Relaxed structures from a DFT study of the etch step (*N)2SiF2 + HCl(g) → (*N)SiClF2 + *NH (HCl breaking the Si-N back bond; once the site has reacted with 1 HF; the site also has a dative bond to *NH) on amorphous Si3N4 with 4.3 NH2 and 4.3 NH per nm²

They can include metastable forms, forms that only their symmetry keeps from distorting, and reference structures, such as a clean host or a free molecule. Many lattices were held, and may come from another functional. Learned potentials proposed many of the starting structures, and made any amorphous part.

A slab (1 Cl, 2 F, 28 H, 45 N and 31 Si atoms), relaxed in r2SCAN+rVV10 with the first 39 atoms held:
107
Lattice="10.7284 0 0 0.5929 10.8538 0 0 0 22.5" pbc="T T F"
H 2.188 4.547 6
H 5.754 2.33 6.18
H 10.494 4.261 6.169
H 3.997 7.335 6.398
H 6.981 8.052 6.418
H 3.483 2.948 6.589
H 6.258 10.457 6.727
H 5.228 4.859 6.786
Si 1.007 4.577 6.898
H 1.956 8.568 7.009
H 10.335 1.802 7.179
N 3.734 6.919 7.282
Si 5.192 1.868 7.478
N 3.711 2.662 7.536
N 8.811 6.255 7.483
H 2.967 10.382 7.474
N 5.474 0.144 7.553
H 8.732 0.884 7.606
H 11.187 8.916 7.608
N 0.959 6.191 7.706
Si 7.428 7.49 7.714
N 8.138 0.096 7.828
Si 4.791 5.75 7.882
Si 2.231 7.385 7.867
N 10.335 8.554 8.019
N 1.193 3.546 8.275
Si 10.277 6.88 8.401
N 3.258 10.443 8.433
Si 10.619 2.415 8.501
N 6.178 6.616 8.522
Si 6.697 0.455 8.707
N 6.376 2.136 8.839
Si 2.889 3.427 8.774
Si 9.291 9.658 8.783
Si 8.696 4.95 8.914
N 7.897 8.588 8.904
N 9.094 3.269 8.985
N 3.942 4.813 9.137
N 2.371 7.853 9.543
Si 2.241 0.804 9.616
N 0.526 1.155 9.578
Si 3.467 9.268 9.647
Si 7.448 3.063 9.85
N 9.797 5.981 9.786
N 7.305 4.793 9.892
N 4.966 8.642 9.978
Si 6.615 8.953 10.009
N 3 2.322 10.056
Si 6.397 6.219 10.213
N 9.607 10.577 10.292
N 7.069 10.555 10.363
F 5.6 3.174 10.618
N 3.4 10.584 10.809
Si 10.474 0.305 10.901
Si 3.867 5.078 10.87
Si 1.974 7.085 11.108
N 4.982 6.251 11.217
N 6.866 7.669 11.171
N 2.235 5.337 11.266
Si 9.988 5.793 11.453
Si 8.402 10.375 11.499
N 7.665 2.573 11.55
Si 4.805 7.964 11.629
N 0.936 9.706 11.58
Si 3.35 2.474 11.739
N 11.113 7.064 11.762
N 10.422 4.152 11.852
N 3.069 8.03 12.131
Si 5.864 2.638 12.166
N 4.302 3.892 12.168
N 8.934 8.83 12.229
N 4.582 1.386 12.254
N 10.314 1.37 12.287
Si 9.299 2.83 12.337
Si 4.301 10.767 12.286
Si 1.321 4.312 12.423
Si 10.605 8.589 12.379
N 8.675 6.069 12.51
Si 7.863 7.538 12.576
N 1.959 2.702 12.654
N 5.2 9.353 12.679
Si 2.112 9.375 12.821
H 6.154 9.644 12.886
N 7.44 0.164 13.047
H 3.939 4.283 13.045
H 8.53 5.323 13.192
N 2.25 0.019 13.308
H 7.36 1.124 13.318
Si 1.069 1.364 13.284
F 6.182 2.906 13.743
N 0.805 8.842 13.843
H 8.456 10.478 13.79
N 8.888 3.324 13.939
N 1.604 5.042 13.946
H 1.45 6.033 14.064
N 7.046 7.575 14.068
H 6.239 8.144 14.272
H 8.104 2.916 14.425
H 9.685 3.39 14.563
H 0.869 8.207 14.626
H 7.067 6.753 14.654
H 1.408 4.52 14.789
N 0.565 1.715 14.893
H 5.578 4.131 15.009
H 10.446 1.239 15.177
H 1.279 1.534 15.59
Cl 5.123 5.027 15.816

A slab (1 Cl, 2 F, 28 H, 45 N and 31 Si atoms), relaxed in r2SCAN+rVV10 with the first 39 atoms held:
107
Lattice="10.7284 0 0 0.5929 10.8538 0 0 0 22.5" pbc="T T F"
H 2.188 4.547 6
H 5.754 2.33 6.18
H 10.494 4.261 6.169
H 3.997 7.335 6.398
H 6.981 8.052 6.418
H 3.483 2.948 6.589
H 6.258 10.457 6.727
H 5.228 4.859 6.786
Si 1.007 4.577 6.898
H 1.956 8.568 7.009
H 10.335 1.802 7.179
N 3.734 6.919 7.282
Si 5.192 1.868 7.478
N 3.711 2.662 7.536
N 8.811 6.255 7.483
H 2.967 10.382 7.474
N 5.474 0.144 7.553
H 8.732 0.884 7.606
H 11.187 8.916 7.608
N 0.959 6.191 7.706
Si 7.428 7.49 7.714
N 8.138 0.096 7.828
Si 4.791 5.75 7.882
Si 2.231 7.385 7.867
N 10.335 8.554 8.019
N 1.193 3.546 8.275
Si 10.277 6.88 8.401
N 3.258 10.443 8.433
Si 10.619 2.415 8.501
N 6.178 6.616 8.522
Si 6.697 0.455 8.707
N 6.376 2.136 8.839
Si 2.889 3.427 8.774
Si 9.291 9.658 8.783
Si 8.696 4.95 8.914
N 7.897 8.588 8.904
N 9.094 3.269 8.985
N 3.942 4.813 9.137
N 2.371 7.853 9.543
Si 2.242 0.796 9.614
N 0.529 1.144 9.567
Si 3.46 9.261 9.643
Si 7.522 3.035 9.784
N 9.791 5.963 9.782
N 7.255 4.742 9.873
N 3.086 2.25 10.016
N 4.956 8.638 9.998
Si 6.611 8.932 10.01
Si 6.389 6.193 10.212
N 9.633 10.545 10.285
N 7.067 10.543 10.352
Si 3.921 5.041 10.836
N 3.356 10.565 10.824
Si 10.507 0.264 10.906
Si 1.993 7.062 11.103
N 6.89 7.633 11.14
N 4.986 6.241 11.235
N 2.313 5.337 11.283
N 8.013 2.546 11.366
Si 10.048 5.751 11.442
Si 8.411 10.348 11.47
Si 4.769 7.924 11.636
N 0.903 9.659 11.621
Si 3.558 2.419 11.682
N 4.616 3.716 11.653
N 0.399 7.042 11.718
N 10.58 4.146 11.816
H 7.241 2.775 11.993
Si 9.513 2.833 12.25
N 3.041 8.012 12.153
N 8.902 8.807 12.234
N 10.457 1.359 12.267
Si 1.473 4.291 12.43
Si 10.561 8.529 12.362
Si 4.141 10.602 12.352
H 5.026 4.034 12.524
N 8.735 6.035 12.497
Si 7.86 7.477 12.544
N 4.412 1.203 12.581
N 2.131 2.686 12.605
N 5.162 9.265 12.709
Si 2.016 9.283 12.897
H 6.11 9.607 12.852
N 7.483 0.242 12.956
H 7.374 1.232 13.037
H 8.509 5.256 13.119
Si 1.173 1.385 13.274
N 2.753 10.752 13.394
N 8.931 3.32 13.807
H 8.546 10.693 13.753
N 0.707 8.719 13.87
F 6.188 2.576 14.028
N 1.639 5.013 13.969
N 6.956 7.41 13.985
Si 4.958 1.562 14.131
H 1.454 5.998 14.086
H 8.215 2.794 14.288
H 6.234 8.061 14.252
H 9.688 3.505 14.456
H 0.754 8.038 14.614
N 0.624 1.827 14.848
H 1.423 4.474 14.796
H 7.348 6.923 14.777
F 5.427 0.282 14.922
H 10.5 1.35 15.119
Cl 3.772 2.555 15.451
H 1.311 1.695 15.58

A slab (1 Cl, 2 F, 28 H, 45 N and 31 Si atoms), relaxed in r2SCAN+rVV10 with the first 39 atoms held:
107
Lattice="10.7284 0 0 0.5929 10.8538 0 0 0 22.5" pbc="T T F"
H 2.188 4.547 6
H 5.754 2.33 6.18
H 10.494 4.261 6.169
H 3.997 7.335 6.398
H 6.981 8.052 6.418
H 3.483 2.948 6.589
H 6.258 10.457 6.727
H 5.228 4.859 6.786
Si 1.007 4.577 6.898
H 1.956 8.568 7.009
H 10.335 1.802 7.179
N 3.734 6.919 7.282
Si 5.192 1.868 7.478
N 3.711 2.662 7.536
N 8.811 6.255 7.483
H 2.967 10.382 7.474
N 5.474 0.144 7.553
H 8.732 0.884 7.606
H 11.187 8.916 7.608
N 0.959 6.191 7.706
Si 7.428 7.49 7.714
N 8.138 0.096 7.828
Si 4.791 5.75 7.882
Si 2.231 7.385 7.867
N 10.335 8.554 8.019
N 1.193 3.546 8.275
Si 10.277 6.88 8.401
N 3.258 10.443 8.433
Si 10.619 2.415 8.501
N 6.178 6.616 8.522
Si 6.697 0.455 8.707
N 6.376 2.136 8.839
Si 2.889 3.427 8.774
Si 9.291 9.658 8.783
Si 8.696 4.95 8.914
N 7.897 8.588 8.904
N 9.094 3.269 8.985
N 3.942 4.813 9.137
N 2.371 7.853 9.543
Si 2.254 0.796 9.604
N 0.544 1.156 9.559
Si 3.476 9.266 9.652
Si 7.508 3.019 9.824
N 9.796 5.968 9.786
N 7.269 4.744 9.894
N 3.061 2.278 9.989
N 4.978 8.642 9.966
Si 6.622 8.95 10.008
Si 6.405 6.208 10.216
N 7.095 10.547 10.347
N 9.635 10.581 10.278
Si 3.913 5.085 10.808
N 3.428 10.594 10.816
Si 10.51 0.29 10.885
Si 2.026 7.059 11.113
N 4.987 6.26 11.207
N 6.875 7.661 11.169
N 2.311 5.307 11.287
N 7.679 2.487 11.486
Si 10.037 5.769 11.456
N 0.991 9.694 11.546
Si 8.429 10.34 11.484
Si 3.487 2.407 11.639
Si 4.838 7.96 11.624
N 4.549 3.769 11.803
N 10.48 4.128 11.832
N 0.443 7.026 11.756
N 3.112 8.023 12.114
N 9.013 8.773 12.135
N 4.707 1.374 12.202
N 10.397 1.363 12.255
Si 9.38 2.795 12.321
Si 10.67 8.565 12.35
Si 4.408 10.772 12.26
Si 6.107 2.758 12.428
Si 1.4 4.268 12.415
N 8.744 6.072 12.525
Si 7.911 7.537 12.55
N 2.092 2.679 12.566
H 4.4 4.236 12.71
N 5.254 9.339 12.656
Si 2.164 9.364 12.788
H 8.215 5.274 12.863
H 6.209 9.601 12.899
F 6.55 4.283 12.955
N 7.456 0.002 13.05
Si 1.163 1.381 13.275
N 2.932 10.85 13.318
H 7.013 0.82 13.42
N 0.862 8.837 13.805
H 8.538 10.352 13.776
F 6.263 2.254 13.975
N 9.033 3.149 13.958
N 1.608 4.944 13.967
N 7.054 7.561 14.013
H 1.386 5.908 14.161
H 9.351 4.048 14.295
H 6.299 8.169 14.288
H 8.166 2.882 14.402
H 0.936 8.258 14.629
H 1.51 4.344 14.775
H 7.354 6.96 14.764
H 3.341 10.529 14.774
N 0.739 1.65 14.884
H 10.522 1.929 15.1
H 1.21 1.148 15.624
Cl 3.69 10.116 16.067

A slab (1 Cl, 2 F, 28 H, 45 N and 31 Si atoms), relaxed in r2SCAN+rVV10 with the first 39 atoms held:
107
Lattice="10.7284 0 0 0.5929 10.8538 0 0 0 22.5" pbc="T T F"
H 2.188 4.547 6
H 5.754 2.33 6.18
H 10.494 4.261 6.169
H 3.997 7.335 6.398
H 6.981 8.052 6.418
H 3.483 2.948 6.589
H 6.258 10.457 6.727
H 5.228 4.859 6.786
Si 1.007 4.577 6.898
H 1.956 8.568 7.009
H 10.335 1.802 7.179
N 3.734 6.919 7.282
Si 5.192 1.868 7.478
N 3.711 2.662 7.536
N 8.811 6.255 7.483
H 2.967 10.382 7.474
N 5.474 0.144 7.553
H 8.732 0.884 7.606
H 11.187 8.916 7.608
N 0.959 6.191 7.706
Si 7.428 7.49 7.714
N 8.138 0.096 7.828
Si 4.791 5.75 7.882
Si 2.231 7.385 7.867
N 10.335 8.554 8.019
N 1.193 3.546 8.275
Si 10.277 6.88 8.401
N 3.258 10.443 8.433
Si 10.619 2.415 8.501
N 6.178 6.616 8.522
Si 6.697 0.455 8.707
N 6.376 2.136 8.839
Si 2.889 3.427 8.774
Si 9.291 9.658 8.783
Si 8.696 4.95 8.914
N 7.897 8.588 8.904
N 9.094 3.269 8.985
N 3.942 4.813 9.137
N 2.371 7.853 9.543
Si 2.241 0.804 9.617
N 0.525 1.155 9.579
Si 3.466 9.268 9.647
N 9.798 5.98 9.787
Si 7.448 3.063 9.85
N 7.305 4.793 9.893
N 4.966 8.642 9.976
Si 6.615 8.953 10.008
N 3.001 2.321 10.055
Si 6.396 6.219 10.212
N 9.607 10.576 10.292
N 7.069 10.555 10.363
F 5.601 3.174 10.619
N 3.399 10.584 10.809
Si 10.474 0.304 10.901
Si 3.866 5.078 10.869
Si 1.973 7.086 11.107
N 4.981 6.251 11.216
N 6.863 7.669 11.171
N 2.234 5.337 11.265
Si 9.989 5.792 11.453
Si 8.402 10.374 11.498
N 7.665 2.573 11.55
Si 4.804 7.963 11.627
N 0.935 9.705 11.581
Si 3.35 2.474 11.739
N 11.112 7.065 11.76
N 10.422 4.152 11.854
N 3.069 8.029 12.131
Si 5.863 2.636 12.166
N 4.301 3.892 12.167
N 8.931 8.827 12.228
N 4.581 1.386 12.253
N 10.315 1.368 12.289
Si 9.299 2.829 12.339
Si 4.3 10.766 12.286
Si 1.323 4.313 12.423
Si 10.604 8.588 12.378
N 8.68 6.071 12.514
Si 7.859 7.536 12.576
N 1.96 2.702 12.655
N 5.199 9.353 12.678
Si 2.111 9.374 12.822
H 6.151 9.641 12.894
N 7.441 0.167 13.045
H 3.935 4.282 13.043
H 8.522 5.32 13.187
N 2.249 0.018 13.308
H 7.384 1.131 13.31
Si 1.071 1.365 13.284
F 6.179 2.912 13.742
N 0.802 8.841 13.843
H 8.455 10.479 13.788
N 8.885 3.317 13.941
N 1.613 5.044 13.945
H 1.466 6.037 14.055
N 7.025 7.564 14.056
H 6.209 8.121 14.259
H 8.092 2.918 14.418
H 9.679 3.363 14.571
H 0.866 8.205 14.625
H 7.097 6.773 14.679
H 1.387 4.531 14.787
N 0.568 1.724 14.893
H 5.65 4.158 15.012
H 10.472 1.217 15.193
H 1.296 1.577 15.584
Cl 5.302 5.005 15.918

A slab (1 Cl, 2 F, 28 H, 45 N and 31 Si atoms), relaxed in r2SCAN+rVV10 with the first 39 atoms held:
107
Lattice="10.7284 0 0 0.5929 10.8538 0 0 0 22.5" pbc="T T F"
H 2.188 4.547 6
H 5.754 2.33 6.18
H 10.494 4.261 6.169
H 3.997 7.335 6.398
H 6.981 8.052 6.418
H 3.483 2.948 6.589
H 6.258 10.457 6.727
H 5.228 4.859 6.786
Si 1.007 4.577 6.898
H 1.956 8.568 7.009
H 10.335 1.802 7.179
N 3.734 6.919 7.282
Si 5.192 1.868 7.478
N 3.711 2.662 7.536
N 8.811 6.255 7.483
H 2.967 10.382 7.474
N 5.474 0.144 7.553
H 8.732 0.884 7.606
H 11.187 8.916 7.608
N 0.959 6.191 7.706
Si 7.428 7.49 7.714
N 8.138 0.096 7.828
Si 4.791 5.75 7.882
Si 2.231 7.385 7.867
N 10.335 8.554 8.019
N 1.193 3.546 8.275
Si 10.277 6.88 8.401
N 3.258 10.443 8.433
Si 10.619 2.415 8.501
N 6.178 6.616 8.522
Si 6.697 0.455 8.707
N 6.376 2.136 8.839
Si 2.889 3.427 8.774
Si 9.291 9.658 8.783
Si 8.696 4.95 8.914
N 7.897 8.588 8.904
N 9.094 3.269 8.985
N 3.942 4.813 9.137
N 2.371 7.853 9.543
Si 2.239 0.794 9.614
N 0.527 1.149 9.576
Si 3.46 9.261 9.643
Si 7.523 3.035 9.785
N 9.795 5.951 9.78
N 7.255 4.742 9.871
N 3.091 2.244 10.008
N 4.955 8.634 9.993
Si 6.61 8.934 10.008
Si 6.394 6.194 10.213
N 7.063 10.545 10.348
N 9.628 10.554 10.288
Si 3.927 5.038 10.836
N 3.356 10.564 10.824
Si 10.502 0.271 10.914
Si 1.991 7.063 11.099
N 6.887 7.639 11.143
N 4.992 6.237 11.24
N 2.321 5.337 11.293
N 8.013 2.549 11.368
Si 10.047 5.752 11.445
Si 8.402 10.355 11.472
N 4.623 3.706 11.64
Si 4.772 7.922 11.632
N 0.904 9.67 11.627
Si 3.563 2.41 11.67
N 0.392 7.052 11.683
N 10.574 4.15 11.849
H 7.242 2.782 11.995
N 3.042 8.004 12.157
N 8.905 8.82 12.236
N 10.449 1.358 12.287
Si 9.504 2.832 12.272
Si 1.473 4.295 12.434
Si 10.564 8.529 12.353
Si 4.135 10.599 12.355
H 5.073 4.007 12.497
N 8.727 6.043 12.49
Si 7.863 7.49 12.546
N 4.409 1.198 12.595
N 2.132 2.685 12.578
N 5.161 9.263 12.702
H 6.109 9.614 12.831
Si 2.01 9.276 12.902
N 7.426 0.241 12.953
H 7.226 1.22 13.016
H 8.509 5.274 13.126
Si 1.181 1.396 13.27
N 2.746 10.749 13.397
N 8.889 3.308 13.818
H 8.533 10.755 13.754
N 0.713 8.673 13.866
N 1.559 5.077 13.964
H 2.208 5.849 14.042
N 6.962 7.42 13.991
F 6.044 2.642 14.133
Si 4.819 1.617 14.176
H 8.171 2.767 14.279
H 6.257 8.089 14.259
H 9.626 3.512 14.485
H 0.79 7.877 14.487
N 0.703 1.915 14.843
H 1.604 4.484 14.782
H 7.38 6.964 14.789
F 3.728 2.448 14.975
H 10.663 1.39 15.244
Cl 5.31 0.12 15.439
H 1.466 1.926 15.512

A slab (1 Cl, 2 F, 28 H, 45 N and 31 Si atoms), relaxed in r2SCAN+rVV10 with the first 39 atoms held:
107
Lattice="10.7284 0 0 0.5929 10.8538 0 0 0 22.5" pbc="T T F"
H 2.188 4.547 6
H 5.754 2.33 6.18
H 10.494 4.261 6.169
H 3.997 7.335 6.398
H 6.981 8.052 6.418
H 3.483 2.948 6.589
H 6.258 10.457 6.727
H 5.228 4.859 6.786
Si 1.007 4.577 6.898
H 1.956 8.568 7.009
H 10.335 1.802 7.179
N 3.734 6.919 7.282
Si 5.192 1.868 7.478
N 3.711 2.662 7.536
N 8.811 6.255 7.483
H 2.967 10.382 7.474
N 5.474 0.144 7.553
H 8.732 0.884 7.606
H 11.187 8.916 7.608
N 0.959 6.191 7.706
Si 7.428 7.49 7.714
N 8.138 0.096 7.828
Si 4.791 5.75 7.882
Si 2.231 7.385 7.867
N 10.335 8.554 8.019
N 1.193 3.546 8.275
Si 10.277 6.88 8.401
N 3.258 10.443 8.433
Si 10.619 2.415 8.501
N 6.178 6.616 8.522
Si 6.697 0.455 8.707
N 6.376 2.136 8.839
Si 2.889 3.427 8.774
Si 9.291 9.658 8.783
Si 8.696 4.95 8.914
N 7.897 8.588 8.904
N 9.094 3.269 8.985
N 3.942 4.813 9.137
N 2.371 7.853 9.543
Si 2.24 0.795 9.614
N 0.528 1.146 9.569
Si 3.46 9.261 9.644
Si 7.523 3.035 9.785
N 9.794 5.954 9.778
N 7.254 4.742 9.871
N 3.084 2.249 10.016
N 4.956 8.638 9.997
Si 6.611 8.935 10.009
Si 6.392 6.194 10.213
N 9.634 10.548 10.284
N 7.068 10.545 10.35
Si 3.926 5.038 10.836
N 3.354 10.565 10.825
Si 10.507 0.269 10.908
Si 1.994 7.064 11.101
N 6.883 7.639 11.146
N 4.991 6.238 11.238
N 2.324 5.338 11.299
N 8.014 2.55 11.368
Si 10.049 5.754 11.441
Si 8.413 10.35 11.468
N 4.618 3.709 11.648
Si 4.777 7.924 11.635
N 0.904 9.67 11.631
Si 3.555 2.415 11.681
N 0.394 7.052 11.683
N 10.58 4.151 11.831
H 7.244 2.785 11.995
N 3.044 8.006 12.158
N 8.905 8.811 12.229
N 10.453 1.364 12.269
Si 9.512 2.837 12.257
Si 1.47 4.296 12.437
Si 10.565 8.527 12.353
Si 4.133 10.599 12.356
H 5.061 4.015 12.507
N 8.728 6.038 12.484
Si 7.864 7.485 12.545
N 4.407 1.2 12.583
N 2.13 2.686 12.602
N 5.161 9.266 12.71
H 6.109 9.613 12.847
Si 2.011 9.275 12.906
N 7.479 0.245 12.953
H 7.363 1.234 13.029
H 8.51 5.266 13.117
Si 1.171 1.385 13.276
N 2.748 10.748 13.401
H 8.553 10.705 13.75
N 8.92 3.328 13.808
N 0.712 8.671 13.867
F 6.176 2.581 14.032
N 1.527 5.076 13.97
N 6.968 7.416 13.993
Si 4.953 1.559 14.132
H 2.168 5.853 14.06
H 8.221 2.795 14.303
H 6.274 8.092 14.271
H 9.663 3.578 14.452
H 0.785 7.88 14.494
N 0.623 1.838 14.846
H 1.58 4.475 14.782
H 7.389 6.955 14.786
F 5.428 0.285 14.928
H 10.473 1.407 15.106
Cl 3.759 2.543 15.457
H 1.293 1.677 15.588

A slab (1 Cl, 2 F, 28 H, 45 N and 31 Si atoms), relaxed in r2SCAN+rVV10 with the first 39 atoms held:
107
Lattice="10.7284 0 0 0.5929 10.8538 0 0 0 22.5" pbc="T T F"
H 2.188 4.547 6
H 5.754 2.33 6.18
H 10.494 4.261 6.169
H 3.997 7.335 6.398
H 6.981 8.052 6.418
H 3.483 2.948 6.589
H 6.258 10.457 6.727
H 5.228 4.859 6.786
Si 1.007 4.577 6.898
H 1.956 8.568 7.009
H 10.335 1.802 7.179
N 3.734 6.919 7.282
Si 5.192 1.868 7.478
N 3.711 2.662 7.536
N 8.811 6.255 7.483
H 2.967 10.382 7.474
N 5.474 0.144 7.553
H 8.732 0.884 7.606
H 11.187 8.916 7.608
N 0.959 6.191 7.706
Si 7.428 7.49 7.714
N 8.138 0.096 7.828
Si 4.791 5.75 7.882
Si 2.231 7.385 7.867
N 10.335 8.554 8.019
N 1.193 3.546 8.275
Si 10.277 6.88 8.401
N 3.258 10.443 8.433
Si 10.619 2.415 8.501
N 6.178 6.616 8.522
Si 6.697 0.455 8.707
N 6.376 2.136 8.839
Si 2.889 3.427 8.774
Si 9.291 9.658 8.783
Si 8.696 4.95 8.914
N 7.897 8.588 8.904
N 9.094 3.269 8.985
N 3.942 4.813 9.137
N 2.371 7.853 9.543
Si 2.241 0.794 9.613
N 0.529 1.142 9.564
Si 3.461 9.262 9.645
Si 7.525 3.032 9.789
N 9.784 5.971 9.778
N 7.259 4.741 9.879
N 3.089 2.246 10.009
N 4.958 8.636 9.995
Si 6.613 8.935 10.011
Si 6.392 6.194 10.211
N 9.636 10.547 10.288
N 7.07 10.546 10.353
Si 3.927 5.035 10.837
N 3.359 10.568 10.828
Si 10.516 0.26 10.91
Si 1.997 7.055 11.106
N 6.887 7.636 11.144
N 4.99 6.237 11.237
N 2.322 5.325 11.3
N 8.024 2.534 11.366
Si 10.037 5.754 11.432
Si 8.412 10.355 11.475
N 4.624 3.704 11.638
Si 4.774 7.923 11.632
N 0.909 9.649 11.619
Si 3.557 2.413 11.671
N 0.401 7.03 11.72
N 10.56 4.149 11.783
H 7.264 2.754 12.009
Si 9.528 2.816 12.247
N 3.047 8.003 12.154
N 8.908 8.809 12.232
N 10.479 1.355 12.268
Si 1.439 4.264 12.405
Si 10.565 8.524 12.361
Si 4.145 10.604 12.361
H 5.087 4.004 12.488
N 8.735 6.043 12.503
Si 7.861 7.488 12.547
N 4.411 1.207 12.592
N 2.125 2.687 12.581
N 5.167 9.265 12.703
H 6.116 9.612 12.837
Si 2.019 9.271 12.898
N 7.464 0.234 12.966
H 7.281 1.215 13.047
H 8.447 5.251 13.077
Si 1.188 1.37 13.306
N 2.756 10.734 13.403
N 8.993 3.304 13.817
H 8.582 10.736 13.755
N 0.714 8.699 13.866
N 1.353 4.867 14.029
N 6.958 7.416 13.989
Si 4.876 1.67 14.146
F 6.16 2.616 14.055
H 1.114 5.849 14.114
H 9.707 3.807 14.334
H 6.243 8.076 14.254
H 8.538 2.645 14.434
H 2.173 4.676 14.595
H 0.758 8.029 14.619
H 7.359 6.943 14.785
N 0.756 1.659 14.933
F 3.854 2.614 14.907
H 0.606 2.617 15.221
Cl 5.278 0.182 15.45
H 1.352 1.19 15.6

A slab (1 Cl, 2 F, 28 H, 45 N and 31 Si atoms), relaxed in r2SCAN+rVV10 with the first 39 atoms held:
107
Lattice="10.7284 0 0 0.5929 10.8538 0 0 0 22.5" pbc="T T F"
H 2.188 4.547 6
H 5.754 2.33 6.18
H 10.494 4.26 6.169
H 3.997 7.335 6.398
H 6.981 8.052 6.418
H 3.483 2.948 6.589
H 6.258 10.457 6.727
H 5.228 4.858 6.786
Si 1.007 4.578 6.898
H 1.956 8.568 7.009
H 10.335 1.802 7.178
N 3.734 6.919 7.282
Si 5.192 1.868 7.478
N 3.711 2.662 7.536
N 8.811 6.255 7.483
H 2.967 10.382 7.474
N 5.474 0.144 7.553
H 8.732 0.884 7.606
H 11.187 8.916 7.608
N 0.959 6.191 7.706
Si 7.428 7.49 7.714
N 8.138 0.096 7.828
Si 4.791 5.75 7.882
Si 2.231 7.385 7.867
N 10.335 8.554 8.019
N 1.193 3.546 8.276
Si 10.277 6.88 8.401
N 3.258 10.443 8.433
Si 10.619 2.415 8.501
N 6.178 6.616 8.522
Si 6.696 0.455 8.708
N 6.376 2.136 8.84
Si 2.89 3.427 8.774
Si 9.291 9.658 8.783
Si 8.696 4.95 8.914
N 7.897 8.588 8.904
N 9.094 3.269 8.985
N 3.942 4.813 9.137
N 2.371 7.853 9.543
Si 2.216 0.788 9.614
N 0.505 1.135 9.586
Si 3.456 9.272 9.658
N 9.791 5.976 9.784
Si 7.53 3.01 9.86
N 7.284 4.743 9.928
N 2.993 2.298 10.035
N 4.949 8.634 9.99
Si 6.602 8.934 9.996
Si 6.402 6.189 10.215
N 7.062 10.535 10.347
N 9.638 10.472 10.318
Si 3.855 5.096 10.837
N 3.363 10.582 10.835
Si 10.505 0.242 10.935
Si 1.95 7.096 11.101
N 8.341 2.396 11.236
F 5.979 2.639 11.168
N 2.24 5.357 11.244
N 4.989 6.23 11.22
N 6.873 7.657 11.162
Si 10.007 5.781 11.447
Si 8.39 10.319 11.473
Si 4.784 7.936 11.631
N 0.941 9.632 11.623
Si 3.238 2.41 11.716
N 11.092 7.057 11.763
H 7.755 1.87 11.88
N 10.542 4.194 11.852
N 4.166 3.871 12.122
N 3.059 7.991 12.15
Si 9.635 2.774 12.277
N 8.906 8.851 12.343
N 10.471 1.251 12.353
N 4.392 1.37 12.406
Si 10.584 8.559 12.423
Si 4.221 10.722 12.359
Si 1.397 4.337 12.458
N 8.703 6.061 12.524
Si 7.844 7.518 12.579
N 1.915 2.684 12.697
Si 5.465 2.804 12.747
H 8.125 5.253 12.74
N 5.174 9.315 12.688
N 7.271 0.41 12.839
H 6.262 0.5 12.871
H 3.727 4.342 12.933
Si 2.083 9.294 12.89
H 6.13 9.543 12.926
F 6.639 3.907 13.005
Si 1.137 1.288 13.429
N 2.827 10.753 13.408
H 7.64 0.15 13.745
N 9.208 3.079 13.925
N 1.833 5.058 13.946
N 0.778 8.747 13.891
N 6.918 7.429 14.001
H 1.766 6.058 14.069
H 9.028 4.046 14.161
H 8.478 2.509 14.338
H 6.139 8.01 14.266
H 7.205 6.801 14.734
H 0.805 8.116 14.678
Cl 5.361 2.502 14.841
H 1.677 4.544 14.803
N 0.771 1.542 15.06
H 10.662 2.047 15.308
H 1.08 0.869 15.742
